Relaxed point defects in Cu2HgGeSe2S2 (C2)

Each is one defect in a periodic cell, named by the atoms that it adds and removes. Nearby atoms may have rearranged, and its site needn't be the most stable one. Unless it was free, the lattice is the bulk crystal's, which may come from another functional.

P in place of one S atom (Cu12Ge6Hg6PS11Se12, charge -1), loosely relaxed in r2SCAN:
48
Lattice="3.4838 -8.4605 5.0309 3.4838 8.4605 5.0309 -5.142 0 10.0755" pbc="T T T"
P 0.703 1.296 2.119
Cu 1.16 -2.816 3.626
Cu 1.151 2.841 3.644
Se -0.565 -1.255 4.358
Hg 3.46 -0.01 5.022
Hg 3.469 5.701 5.046
Hg 3.524 -5.823 5.252
Se 1.457 -4.052 5.689
Se 1.441 1.592 5.715
Cu -0.265 -0.018 6.423
S 4.05 -1.505 7.067
S -2.016 1.317 7.055
S 4.045 4.144 7.061
Ge 2.266 -8.303 7.538
Ge 2.196 -2.734 7.53
Ge 2.205 2.91 7.559
S 0.357 -1.501 8.032
S 0.342 4.116 8.04
Cu -1.394 -2.841 8.636
Cu 4.679 -0.018 8.676
Cu -1.431 2.811 8.666
Se 2.941 -4.034 9.407
Se -3.083 -1.252 9.358
Se 2.982 1.582 9.397
Hg 0.913 -5.66 10.016
Hg 0.941 0.002 10.066
Hg 0.905 5.65 10.064
Se -1.119 -4.069 10.725
Se -1.109 1.56 10.731
Se 4.92 -1.234 10.765
Cu 3.246 -2.822 11.493
Cu -2.842 -0.057 11.453
Cu 3.266 2.818 11.476
S 1.475 -1.517 12.103
S 1.476 4.116 12.085
Ge -0.391 -8.356 12.569
Ge -0.365 -2.755 12.589
Ge -0.382 2.914 12.573
S -2.205 -1.53 13.058
S 3.812 1.288 13.061
S -2.206 4.158 13.087
Cu 2.057 -0.019 13.697
Se 0.332 -4.095 14.421
Se 0.36 1.579 14.418
Se 2.338 -1.25 15.768
Cu 0.642 -2.856 16.486
Cu 0.65 2.819 16.49
S 1.261 1.326 18.079

P in place of one S atom (Cu12Ge6Hg6PS11Se12, charge +1), loosely relaxed in r2SCAN:
48
Lattice="3.4838 -8.4605 5.0309 3.4838 8.4605 5.0309 -5.142 0 10.0755" pbc="T T T"
Cu 0.983 -2.521 3.1
Cu 1.089 2.981 3.791
Se -0.493 -1.081 4.237
Hg 3.44 -0.031 5.08
Hg 3.44 5.681 5.113
Se 1.436 1.57 5.716
Se 1.856 -4.667 6.184
Cu -0.218 -0.048 6.438
S -1.985 1.261 7.023
P 3.43 -6.231 7.077
S 4.023 -1.569 7.089
S 4.079 4.074 7.062
Ge 2.057 -8.13 7.507
Ge 2.198 2.914 7.558
Ge 2.25 -2.822 7.739
S 0.344 -1.614 7.956
S 0.376 4.139 8.069
Cu -1.462 2.848 8.542
Cu 4.613 -0.006 8.633
Cu -1.421 -2.855 8.684
Se -3.126 -1.283 9.344
Se 2.954 1.59 9.41
Se 2.946 -3.94 9.707
Hg 0.913 -5.647 10.029
Hg 0.903 -0.014 9.963
Hg 1.049 5.684 10.024
Se -1.145 -4.099 10.731
Se -1.097 1.682 10.666
Se 4.912 -1.143 10.756
Cu -2.23 -0.233 11.24
Cu 3.158 2.745 11.572
Cu 3.287 -2.658 11.692
S 1.395 -1.472 12.057
S 1.48 4.15 12.094
Ge -0.382 -2.762 12.55
Ge -0.374 2.926 12.597
S -2.2 -1.483 13.047
S 3.594 1.224 13.199
S -2.204 4.144 13.15
Cu 1.888 -0.146 13.779
Se 0.399 -4.015 14.412
Se 0.309 1.554 14.429
Hg -1.008 -6.232 14.834
Se 2.362 -1.409 15.741
Cu 0.677 2.769 16.468
Cu 0.62 -2.896 16.576
Ge 3.146 -0.009 17.481
S 1.28 1.186 17.946

P in place of one S atom (Cu12Ge6Hg6PS11Se12, atomic moments summing to 0.8 μB), relaxed in r2SCAN:
48
Lattice="3.4838 -8.4605 5.0309 3.4838 8.4605 5.0309 -5.142 0 10.0755" pbc="T T T"
P 0.698 1.306 2.111
Cu 1.145 -2.8 3.61
Cu 1.193 2.833 3.651
Se -0.572 -1.263 4.365
Hg 3.467 -0.011 5.037
Hg 3.456 5.669 5.065
Hg 3.493 -5.823 5.244
Se 1.46 -4.055 5.67
Se 1.438 1.576 5.725
Cu -0.267 -0.023 6.428
S 4.037 -1.512 7.069
S -2.016 1.31 7.072
S 4.046 4.126 7.066
Ge 2.261 -8.346 7.528
Ge 2.187 -2.746 7.525
Ge 2.197 2.906 7.564
S 0.339 -1.516 8.037
S 0.331 4.113 8.036
Cu -1.432 -2.825 8.663
Cu 4.646 -0.002 8.658
Cu -1.454 2.828 8.67
Se 2.934 -4.076 9.385
Se -3.112 -1.235 9.391
Se 2.957 1.581 9.408
Hg 0.901 -5.686 10.033
Hg 0.944 -0.027 10.067
Hg 0.884 5.636 10.067
Se -1.116 -4.078 10.728
Se 4.909 -1.244 10.742
Se -1.087 1.588 10.723
Cu 3.243 -2.845 11.463
Cu -2.773 -0.007 11.461
Cu 3.269 2.828 11.481
S 1.48 -1.532 12.103
S 1.483 4.124 12.099
Ge -0.399 -8.355 12.572
Ge -0.367 -2.762 12.586
Ge -0.367 2.91 12.592
S -2.208 -1.522 13.062
S 3.828 1.285 13.052
S -2.194 4.163 13.079
Cu 2.06 -0.013 13.687
Se 0.313 -4.092 14.428
Se 0.366 1.57 14.428
Se 2.332 -1.249 15.772
Cu 0.634 -2.849 16.484
Cu 0.66 2.818 16.495
S 1.25 1.324 18.091

One interstitial H atom (Cu12Ge6HHg6S12Se12, charge +1), relaxed in r2SCAN:
49
Lattice="3.4838 -8.4605 5.0309 3.4838 8.4605 5.0309 -5.142 0 10.0755" pbc="T T T"
S 0.317 1.564 2.077
Cu 1.149 -2.795 3.604
Cu 1.208 2.876 3.702
Se -0.529 -1.219 4.352
Hg 3.476 0.052 5.062
Hg 3.451 5.646 5.089
Se 1.405 -4.02 5.711
Se 1.435 1.594 5.734
Cu -0.254 -0.02 6.433
S 4.062 -1.502 7.05
S -1.98 1.331 7.068
S 4.071 4.136 7.068
Ge 2.205 -2.693 7.549
Ge 2.208 2.943 7.555
S 0.351 -1.49 8.041
S 0.386 4.187 8.038
Cu 4.617 0.003 8.634
Cu -1.375 2.875 8.591
Cu -1.372 -2.826 8.701
Se 2.944 -4.034 9.392
Se -3.124 -1.272 9.371
Se 2.952 1.596 9.382
Hg 0.915 -5.599 10.092
Hg 0.92 0.026 10.064
Hg 0.917 5.651 10.111
Se 4.908 -1.207 10.722
Se -1.087 1.695 10.709
Se -1.126 -4.056 10.775
Cu -2.173 -0.265 11.275
Cu 3.204 2.812 11.448
Cu 3.246 -2.82 11.463
H -3.917 0.593 11.759
S 1.5 -1.485 12.087
S 1.498 4.156 12.133
Ge -0.347 -8.334 12.579
Ge -0.324 -2.714 12.587
Ge 5.551 0.069 12.622
Ge -0.356 2.953 12.622
S -2.184 -1.511 13.1
S 3.78 1.352 13.085
S -2.206 4.169 13.096
Cu 2.06 -0.01 13.699
Se 0.444 -4.022 14.435
Se 0.38 1.581 14.429
Hg -1.738 -5.421 14.825
Se 2.373 -1.216 15.783
Cu 0.692 -2.809 16.527
Cu 0.66 2.798 16.496
S 1.249 1.298 18.091

One interstitial H atom (Cu12Ge6HHg6S12Se12, charge -1), loosely relaxed in r2SCAN:
49
Lattice="3.4838 -8.4605 5.0309 3.4838 8.4605 5.0309 -5.142 0 10.0755" pbc="T T T"
S 1.211 1.806 1.819
Cu 1.089 -2.812 3.648
Cu 1.272 2.989 3.774
Se -0.61 -1.235 4.335
Hg 3.299 -5.664 4.921
Hg 3.388 -0.045 5.061
Hg 3.468 5.84 5.197
Se 1.372 -4.1 5.731
Se 1.397 1.577 5.721
Cu -0.292 -0.063 6.426
S 4.037 -1.594 7.048
S -2.008 1.303 7.077
S 4.052 4.118 7.08
Ge 2.292 -8.142 7.471
Ge 2.194 -2.796 7.571
Ge 2.204 2.901 7.556
S 0.373 -1.528 8.045
S 0.349 4.081 8.081
Cu -1.376 -2.82 8.726
Cu 4.657 -0.173 8.692
Cu -1.402 2.753 8.707
Se 2.87 -4.131 9.436
Se -3.051 -1.217 9.439
Se 3.061 1.579 9.371
Hg 0.821 -5.787 9.946
Hg 1.169 -0.126 10.053
Hg 0.985 5.619 10.104
Se -0.806 1.555 10.745
Se -1.136 -4.119 10.776
Se 4.816 -1.291 10.826
H -2.991 2.614 11.405
Cu 3.189 -2.913 11.528
Cu -2.554 -0.003 11.48
Cu 3.192 2.733 11.525
S 1.467 -1.579 12.15
S 1.521 4.135 12.171
Ge -0.344 -8.399 12.599
Ge -0.393 -2.776 12.604
Ge -0.311 2.924 12.658
S -2.253 -1.549 13.076
S 3.655 1.173 13.076
S -2.06 4.256 13.2
Cu 1.963 -0.123 13.769
Se 0.356 -4.105 14.424
Se 0.313 1.518 14.486
Se 2.366 -1.313 15.829
Cu 0.67 -2.914 16.522
Cu 0.63 2.75 16.541
S 1.225 1.201 18.097

One interstitial H atom (Cu12Ge6HHg6S12Se12, atomic moments summing to 0.8 μB), loosely relaxed in r2SCAN:
49
Lattice="3.4838 -8.4605 5.0309 3.4838 8.4605 5.0309 -5.142 0 10.0755" pbc="T T T"
S 0.583 1.257 1.999
Cu 1.168 2.773 3.581
Cu 1.168 -2.89 3.655
Se -0.535 -1.282 4.319
Hg 3.444 5.582 5.01
Se 1.463 -4.15 5.691
Se 1.428 1.547 5.685
Cu -0.262 -0.069 6.398
S -1.999 1.287 7.002
S 4.052 -1.536 7.056
S 3.979 4.113 7.087
Ge 2.206 -8.416 7.495
Ge 2.209 -2.773 7.499
Ge 2.158 2.876 7.547
S 0.333 -1.595 7.977
S 0.316 4.092 8.032
Cu 4.626 -0.004 8.622
Cu -1.43 2.745 8.628
Cu -1.29 -3.014 8.697
H -3.589 -0.687 8.663
Se 2.994 -4.073 9.35
Se 2.885 1.512 9.371
Se -2.883 -1.653 9.833
Hg 1.036 -5.717 9.967
Hg 0.825 -0.062 10
Hg 0.877 5.665 10.044
Se 4.915 -1.275 10.684
Se -1.181 1.514 10.725
Se -1.021 -4.226 10.795
Cu 3.196 2.773 11.412
Cu 3.232 -2.875 11.451
Cu -2.785 -0.099 11.618
S 1.454 -1.558 12.021
S 1.47 4.113 12.045
Ge -0.388 2.902 12.515
Ge -0.355 -2.791 12.597
S 3.84 1.273 12.994
S -2.231 4.114 13.024
S -2.172 -1.591 13.217
Cu 2.038 -0.006 13.551
Se 0.392 -4.132 14.427
Se 0.384 1.587 14.353
Hg -1.642 -5.728 15.045
Hg -1.618 0.04 15.155
Se 2.273 -1.236 15.621
Cu 0.556 2.866 16.399
Cu 0.639 -2.851 16.461
Ge 2.977 0.213 17.39
S 1.135 1.384 17.986

One interstitial Li atom (Cu12Ge6Hg6LiS12Se12, charge -1), loosely relaxed in r2SCAN:
49
Lattice="3.4838 -8.4605 5.0309 3.4838 8.4605 5.0309 -5.142 0 10.0755" pbc="T T T"
S 0.546 1.398 2.017
Cu 1.214 -2.894 3.676
Cu 1.2 2.77 3.742
Se -0.43 -1.185 4.338
Hg 3.329 -5.676 4.83
Hg 3.317 5.599 5.109
Se 1.511 1.454 5.735
Se 1.522 -4 5.803
Cu -0.369 0.061 6.436
Li 4.022 -3.988 6.908
S 4.547 -1.585 6.992
S -2.079 1.436 7.053
S 4.028 4.103 7.085
Ge 2.214 -8.331 7.547
Ge 2.207 2.836 7.564
Ge 2.051 -2.158 7.655
S -0.247 -1.445 8.094
S 0.366 4.077 8.055
Cu 4.667 -0.079 8.652
Cu -1.42 2.815 8.708
Cu -1.753 -2.932 8.757
Se 2.972 -4.015 9.35
Se 2.937 1.495 9.407
Se -3.342 -1.227 9.467
Hg 0.84 -0.113 9.929
Hg 0.964 -5.528 9.967
Hg 1.176 5.539 10.021
Se -1.132 1.526 10.74
Se -1.15 -4.1 10.771
Se 4.846 -1.222 10.786
Cu 3.306 2.833 11.445
Cu 3.213 -2.911 11.491
Cu -2.876 0.019 11.504
S 1.476 -1.534 12.077
S 1.482 4.058 12.119
Ge -0.345 -8.362 12.564
Ge -0.383 -2.724 12.58
Ge -0.344 2.805 12.573
S -2.235 -1.512 13.062
S 3.842 1.327 13.056
S -2.159 4.07 13.072
Cu 2.094 -0.016 13.638
Se 0.365 -4.067 14.439
Se 0.382 1.505 14.421
Hg -1.55 -0.203 15.233
Se 2.671 -1.231 15.671
Cu 1.147 -2.856 16.45
Cu 0.615 2.797 16.464
S 1.23 1.273 18.014

One interstitial Li atom (Cu24Ge12Hg12LiS24Se24, charge +1), relaxed in r2SCAN:
97
Lattice="0.9128 8.4605 10.0686 -0.9128 8.4605 -10.0686 -12.1096 5.6403 0.0138" pbc="T T T"
Cu -4.644 11.286 -8.65
Cu -10.714 14.099 -8.639
S -6.405 12.586 -8.045
S -12.459 15.412 -8.025
Ge -2.198 8.553 -7.559
Ge -8.266 11.399 -7.527
S -4.057 9.764 -7.08
S -10.117 12.608 -7.041
Cu -5.792 8.447 -6.456
Cu -11.86 11.281 -6.432
Se -1.441 7.233 -5.713
Se -7.496 10.03 -5.723
Hg -3.453 11.267 -5.061
Hg -3.473 5.664 -5.046
Hg -9.541 8.499 -4.979
Hg -9.54 14.125 -5.015
Se -5.537 7.204 -4.364
Se -5.52 12.826 -4.387
Se -11.592 10.051 -4.342
Se -11.584 15.678 -4.34
Cu -1.172 8.459 -3.617
Cu -7.233 11.262 -3.639
Cu -1.149 14.083 -3.624
Cu -7.239 16.911 -3.592
S -2.912 4.149 -3.013
S -8.968 6.943 -2.989
S -2.923 9.773 -3.005
S -8.967 12.582 -2.998
S -2.887 15.419 -3.037
S -8.979 18.222 -2.971
Ge -4.72 14.183 -2.603
Ge -4.763 8.536 -2.536
Ge -10.828 11.378 -2.505
Ge -10.831 17.002 -2.498
S -6.636 9.746 -2.067
S -0.57 6.954 -2.033
S -0.571 12.583 -2.026
S -6.579 15.402 -2.001
Cu -2.31 5.634 -1.41
Cu -8.374 8.438 -1.399
Cu -2.284 11.231 -1.4
Cu -8.405 14.1 -1.425
Se -4.01 7.225 -0.682
Se -10.067 10.036 -0.674
Se -4.031 12.852 -0.697
Se -10.072 15.679 -0.652
Hg -6.051 5.668 0.002
Hg -12.108 8.469 0.013
Hg -0.002 8.455 0.001
Hg -6.047 11.111 0.006
Li -6.055 14.195 0.01
Hg -6.057 17.208 -0.003
Hg -12.096 19.749 0.005
Se -2.038 4.403 0.678
Se -8.099 7.218 0.697
Se -2.041 10.026 0.689
Se -8.075 12.842 0.717
Se -2.038 15.674 0.673
Se -8.169 18.528 0.719
Cu -3.736 8.44 1.419
Cu -9.827 11.233 1.423
Cu -9.827 16.902 1.448
Cu -3.711 14.11 1.45
S -5.539 15.406 2.018
S -5.475 9.747 2.086
S -11.537 12.589 2.051
S -11.556 18.239 2.053
Ge -1.277 5.728 2.516
Ge -7.345 8.534 2.546
Ge -1.292 11.375 2.518
Ge -7.394 14.184 2.618
S -3.136 6.937 3.001
S -9.191 9.765 3.02
S -3.151 12.581 3.016
S -9.226 15.423 3.054
Cu -4.884 5.621 3.611
Cu -10.938 8.446 3.635
Cu -10.963 14.087 3.648
Cu -4.88 11.257 3.663
Se -0.52 4.397 4.354
Se -6.571 7.211 4.38
Se -0.528 10.055 4.36
Se -6.589 12.833 4.405
Hg -2.569 8.491 4.99
Hg -8.646 11.26 5.065
Se -4.616 10.019 5.741
Se -10.664 12.854 5.728
Cu -0.257 11.285 6.451
Cu -6.311 14.085 6.478
Ge -3.847 11.396 7.539
Ge -9.912 14.195 7.559
S 0.35 9.775 8.028
S -5.711 12.58 8.061
Cu -1.372 8.433 8.641
Cu -7.473 11.281 8.668
Se -3.029 10.072 9.365
Se -9.158 12.874 9.404

One interstitial O atom (Cu12Ge6Hg6OS12Se12, charge -2), loosely relaxed in r2SCAN:
49
Lattice="3.4838 -8.4605 5.0309 3.4838 8.4605 5.0309 -5.142 0 10.0755" pbc="T T T"
S 0.532 1.196 2.019
Cu 0.944 2.944 3.395
Cu 1.158 -2.813 3.544
Se -0.561 -1.284 4.365
Hg 3.264 -5.527 5.026
Hg 3.36 0.029 5.111
Se 1.13 -4.018 5.639
Se 1.403 1.704 5.609
Cu -0.097 -0.04 6.424
O 3.902 -4.221 6.844
S 4.045 4.101 7.048
S 4.063 -1.347 7.107
S -1.933 1.252 7.071
Ge 2.554 -3.076 7.377
Ge 2.19 -8.421 7.56
Ge 2.186 2.892 7.553
S 0.481 -1.609 7.942
S 0.383 4.155 8.097
Cu -1.306 -2.804 8.625
Cu -1.342 2.77 8.644
Cu 4.64 0.095 8.725
Se -3.052 -1.263 9.395
Se 2.867 1.552 9.424
Se 2.815 -4.043 9.598
Hg 0.773 -0.115 9.886
Hg 0.836 -5.681 10.135
Hg 0.893 5.657 10.18
Se -1.184 -4.03 10.736
Se 4.915 -1.272 10.736
Se -1.123 1.571 10.785
Cu -2.82 -0.059 11.482
Cu 3.169 2.698 11.516
Cu 3.183 -2.773 11.584
S 1.444 -1.408 12.105
S 1.482 4.08 12.159
Ge -0.34 -8.372 12.603
Ge -0.335 -2.716 12.565
Ge -0.349 2.874 12.661
S -2.195 -1.515 13.103
S 3.809 1.245 13.114
S -2.136 4.109 13.13
Cu 2.103 -0.101 13.842
Se 0.421 -4.109 14.298
Se 0.377 1.501 14.479
Hg -1.631 5.653 15.103
Se 2.279 -1.351 15.9
Cu 0.414 -3.013 16.446
Cu 0.662 2.767 16.512
S 1.302 1.342 18.163

One interstitial O atom (Cu12Ge6Hg6OS12Se12), loosely relaxed in r2SCAN:
49
Lattice="3.4838 -8.4605 5.0309 3.4838 8.4605 5.0309 -5.142 0 10.0755" pbc="T T T"
S 0.345 1.282 1.97
Cu 1.154 -2.78 3.592
Cu 1.425 2.816 3.565
Se -0.59 -1.243 4.319
Hg 3.399 -5.621 4.989
Se 1.371 -4.064 5.66
Se 1.426 1.555 5.742
Cu -0.269 -0.051 6.427
S 3.998 -1.496 7.032
S -2.011 1.317 7.023
S 4.061 4.115 7.07
Ge 2.2 -2.781 7.49
Ge 2.191 2.909 7.542
S 0.331 -1.588 8.005
S 0.394 4.184 8.042
Cu -1.394 2.889 8.542
Cu 4.622 -0.022 8.64
Cu -1.49 -2.839 8.681
Se 3.011 -4.181 9.301
Se 2.984 1.61 9.395
Se -3.027 -1.103 9.531
Hg 0.905 -5.651 9.992
Hg 1.105 -0.177 9.998
Hg 1.024 5.534 10.225
Se -0.832 1.619 10.476
Se -1.104 -4.081 10.737
Se 4.855 -1.298 10.698
Cu 3.209 -2.935 11.395
Cu -2.598 0.361 11.488
Cu 3.111 2.867 11.492
S 1.497 -1.574 12.118
S 1.334 4.064 12.211
Ge 5.534 0.052 12.541
Ge -0.359 -8.345 12.614
Ge -0.391 -2.75 12.586
Ge -0.706 2.704 12.673
O -2.294 1.691 12.883
S -2.209 -1.511 13.041
S 3.738 1.303 13.031
S -2.165 4.441 13.124
Cu 2.075 -0.079 13.724
Se 0.358 -4.082 14.439
Se 0.453 1.562 14.475
Hg -1.608 0.059 15.07
Hg -1.563 5.769 15.24
Se 2.439 -1.251 15.805
Cu 0.662 -2.736 16.446
Cu 0.689 2.814 16.525
S 1.246 1.288 18.096

One interstitial O atom (Cu12Ge6Hg6OS12Se12, charge -1, atomic moments summing to 0.9 μB), loosely relaxed in r2SCAN:
49
Lattice="3.4838 -8.4605 5.0309 3.4838 8.4605 5.0309 -5.142 0 10.0755" pbc="T T T"
S 0.398 1.284 1.953
Cu 1.133 -2.804 3.592
Cu 1.428 2.752 3.619
Se -0.585 -1.234 4.319
Hg 3.414 -5.619 5.011
Se 1.379 -4.052 5.669
Se 1.415 1.557 5.779
Cu -0.282 -0.051 6.441
S 3.989 -1.477 7.023
S -2.019 1.33 7.016
S 4.044 4.127 7.042
Ge 2.181 -2.75 7.504
Ge 2.173 2.934 7.551
S 0.312 -1.569 8.027
S 0.378 4.225 8.018
Cu -1.403 2.913 8.524
Cu 4.622 -0.016 8.639
Cu -1.51 -2.847 8.666
Se 3.001 -4.161 9.285
Se 2.991 1.629 9.393
Se -3.038 -1.115 9.491
Hg 0.91 -5.64 9.971
Hg 1.036 -0.082 10.005
Hg 1.019 5.521 10.24
Se -0.902 1.643 10.489
Se -1.1 -4.083 10.73
Se 4.875 -1.289 10.685
Cu 3.179 -2.901 11.348
Cu 3.121 2.873 11.487
Cu -2.557 0.24 11.589
S 1.48 -1.552 12.089
S 1.335 4.048 12.207
Ge 5.579 0.069 12.519
Ge -0.36 -8.352 12.595
Ge -0.384 -2.756 12.573
Ge -0.736 2.645 12.702
S 3.759 1.295 13.012
S -2.208 -1.556 13.063
O -2.213 1.549 13.078
S -2.194 4.391 13.066
Cu 2.083 -0.078 13.693
Se 0.357 -4.073 14.429
Se 0.534 1.598 14.493
Hg -1.554 0.1 15.071
Hg -1.561 5.741 15.138
Se 2.435 -1.249 15.777
Cu 0.638 -2.714 16.426
Cu 0.691 2.83 16.558
S 1.255 1.293 18.109

One interstitial Zn atom (Cu12Ge6Hg6S12Se12Zn, charge +2), relaxed in r2SCAN:
49
Lattice="3.4838 -8.4605 5.0309 3.4838 8.4605 5.0309 -5.142 0 10.0755" pbc="T T T"
S 0.628 1.339 1.992
Cu 1.293 -2.967 3.64
Cu 1.217 2.793 3.611
Se -0.597 -1.297 4.283
Hg 3.481 0.045 5.026
Se 1.42 -4.1 5.74
Se 1.419 1.558 5.69
Cu -0.301 -0.012 6.405
S 4.066 -1.495 7.016
S -2.117 1.315 7.043
S 4.017 4.117 7.061
Ge 2.298 -8.377 7.385
Ge 2.206 -2.688 7.503
Ge 2.191 2.872 7.537
S 0.323 4.113 7.932
S 0.344 -1.499 8.017
Cu 4.621 -0.024 8.636
Cu -1.382 -2.795 8.713
Cu -1.352 2.794 8.667
Se 3.051 -4.017 9.328
Se 2.937 1.559 9.397
Se -3.105 -1.267 9.463
Zn 0.913 -8.404 10.065
Hg 0.907 -5.199 10.05
Hg 0.908 -0.013 10.063
Hg 0.926 5.253 10.062
Se 4.93 -1.272 10.673
Se -1.115 1.56 10.738
Se -1.223 -4.022 10.808
Cu 3.199 -2.799 11.425
Cu -2.801 -0.024 11.502
Cu 3.171 2.796 11.462
S 1.478 -1.494 12.113
S 1.501 4.119 12.201
Ge -0.38 -2.689 12.629
Ge -0.365 2.875 12.595
Ge -0.47 -8.376 12.745
S -2.243 -1.501 13.115
S 3.94 1.311 13.086
S -2.192 4.119 13.07
Cu 2.12 -0.013 13.728
Se 0.411 -4.096 14.394
Se 0.406 1.555 14.442
Hg -1.655 -5.578 15.099
Hg -1.658 5.602 15.104
Se 2.43 -1.3 15.851
Cu 0.528 -2.966 16.495
Cu 0.604 2.784 16.52
S 1.195 1.333 18.142

One interstitial Zn atom (Cu12Ge6Hg6S12Se12Zn), loosely relaxed in r2SCAN:
49
Lattice="3.4838 -8.4605 5.0309 3.4838 8.4605 5.0309 -5.142 0 10.0755" pbc="T T T"
S 0.593 1.323 2.038
Cu 1.175 2.753 3.71
Cu 1.182 -2.843 3.778
Se -0.653 -1.238 4.312
Se 1.577 -4.269 5.747
Se 1.608 1.466 5.75
Ge 1.627 -1.528 6.156
Cu -0.394 0.044 6.441
S 4.208 -1.444 7.04
S -2.102 1.377 7.027
S 4.042 4.163 7.116
Zn 3.167 -3.463 7.39
Ge 2.211 -8.35 7.475
Ge 2.232 2.877 7.563
S 0.173 -1.56 8.006
S 0.349 4.037 8.053
Cu -1.536 -2.876 8.698
Cu 4.643 -0.013 8.72
Cu -1.394 2.712 8.702
Se -3.157 -1.241 9.417
Se 2.963 1.557 9.42
Se 3.075 -4.135 9.611
Hg 0.987 -5.583 9.898
Hg 0.964 -0.102 9.874
Hg 0.873 5.559 10.012
Se -1.088 -4.095 10.742
Se 4.943 -1.293 10.737
Se -1.069 1.472 10.752
Cu -2.832 -0.031 11.519
Cu 3.23 2.785 11.506
Cu 3.265 -2.791 11.617
S 1.477 -1.487 12.068
S 1.503 4.137 12.065
Ge -0.317 2.882 12.518
Ge -0.369 -8.408 12.555
Ge -0.331 -2.749 12.554
S 3.827 1.257 13.049
S -2.197 -1.552 13.07
S -2.186 4.039 13.083
Cu 2.089 -0.072 13.714
Se 0.446 -4.079 14.406
Se 0.558 1.698 14.415
Hg -1.526 -5.772 14.936
Hg -1.27 0.004 14.932
Hg -1.656 5.582 15.092
Se 2.388 -1.322 15.772
Cu 0.652 -2.928 16.549
Cu 0.658 2.881 16.58
S 1.243 1.252 18.032

One interstitial Zn atom (Cu12Ge6Hg6S12Se12Zn, charge +1, atomic moments summing to 0.8 μB), relaxed in r2SCAN:
49
Lattice="3.4838 -8.4605 5.0309 3.4838 8.4605 5.0309 -5.142 0 10.0755" pbc="T T T"
S 0.58 1.336 1.996
Cu 1.157 -2.843 3.639
Cu 1.084 2.809 3.622
Se -0.441 -1.142 4.339
Hg 3.482 -0.047 5.045
Hg 3.231 5.585 5.287
Se 1.468 -4.055 5.71
Se 1.473 1.579 5.682
Cu -0.239 0.044 6.457
S -1.997 1.371 7.018
S 4.05 -1.497 7.096
S 4.069 4.086 7.117
Ge 2.203 -8.3 7.542
Ge 2.194 -2.712 7.547
Ge 2.2 2.867 7.547
S 0.339 -1.496 8.002
S 0.33 4.089 7.969
Cu -1.426 -2.815 8.628
Cu 4.63 0.041 8.645
Cu -1.429 2.825 8.653
Se 2.924 -4.055 9.381
Se -3.222 -1.257 9.364
Se 2.919 1.575 9.411
Hg 1.194 5.582 9.793
Hg 0.861 -5.56 10.047
Hg 0.895 -0.03 10.047
Se -1.201 1.428 10.6
Se -1.174 -4.031 10.737
Se 4.851 -1.157 10.753
Cu 3.231 -2.843 11.448
Cu 3.318 2.8 11.467
Cu -2.831 -0.026 11.555
S 1.493 4.16 12.01
S 1.483 -1.53 12.067
Ge -0.372 -8.225 12.587
Ge -0.373 -2.712 12.578
Ge -0.37 2.641 12.59
Zn -0.366 5.572 12.573
S -2.233 -1.536 13.088
S 3.819 1.328 13.089
S -2.239 4.164 13.144
Cu 2.082 -0.021 13.6
Se 0.424 -4.018 14.428
Se 0.449 1.406 14.58
Hg -1.604 -5.546 15.118
Se 2.487 -1.256 15.806
Cu 0.673 -2.804 16.532
Cu 0.683 2.801 16.52
S 1.252 1.362 18.164

One interstitial P atom (Cu12Ge6Hg6PS12Se12, charge -3), loosely relaxed in r2SCAN:
49
Lattice="3.4838 -8.4605 5.0309 3.4838 8.4605 5.0309 -5.142 0 10.0755" pbc="T T T"
S 0.386 1.194 2.152
S 1.961 4.419 3.209
Cu 1.116 -2.711 3.545
Cu 0.376 2.812 3.693
Se -0.72 -1.325 4.322
Se 1.577 -4.088 5.54
Se 1.373 1.675 5.623
Cu -0.288 0.075 6.273
S 3.816 -1.249 6.879
S -2.041 1.362 6.97
S 4.077 4.11 7.099
Ge 2.165 -2.699 7.393
Ge 2.272 2.849 7.538
Ge -3.783 0.063 7.594
S 0.351 -1.438 7.806
S 0.386 4.058 7.934
Cu -1.355 -2.611 8.743
Cu 4.651 -0.102 8.66
Cu -1.187 2.565 8.676
Se 2.334 -3.973 9.407
Se 2.976 1.486 9.35
Se -2.963 -0.938 9.552
Hg 0.393 -5.858 9.978
Hg 1.054 -0.564 10.092
Hg 0.86 5.336 10.11
Se 5.107 -1.486 10.61
Se -0.406 1.462 10.61
Se -1.2 -3.951 10.803
Cu 3.349 2.806 11.325
Cu 3.285 -2.893 11.363
Cu -2.317 0.475 11.691
P -2.208 2.884 12.226
S 1.781 4.196 12.181
S 1.519 -1.749 12.253
Ge 5.549 -0.088 12.458
S -2.25 -1.488 12.901
S 3.713 1.174 12.894
Ge -0.361 -2.993 12.954
Ge -0.143 3.461 13.193
Cu 2.084 -0.177 13.734
Se 0.502 1.513 14.498
Hg -1.806 0.241 14.678
Hg -1.048 5.329 14.752
Hg -1.545 -5.768 15.108
Se 0.815 -4.538 15.169
Se 2.405 -1.344 15.856
Cu 0.442 -2.508 16.562
Cu 0.706 2.777 16.589
S 1.293 1.241 18.128
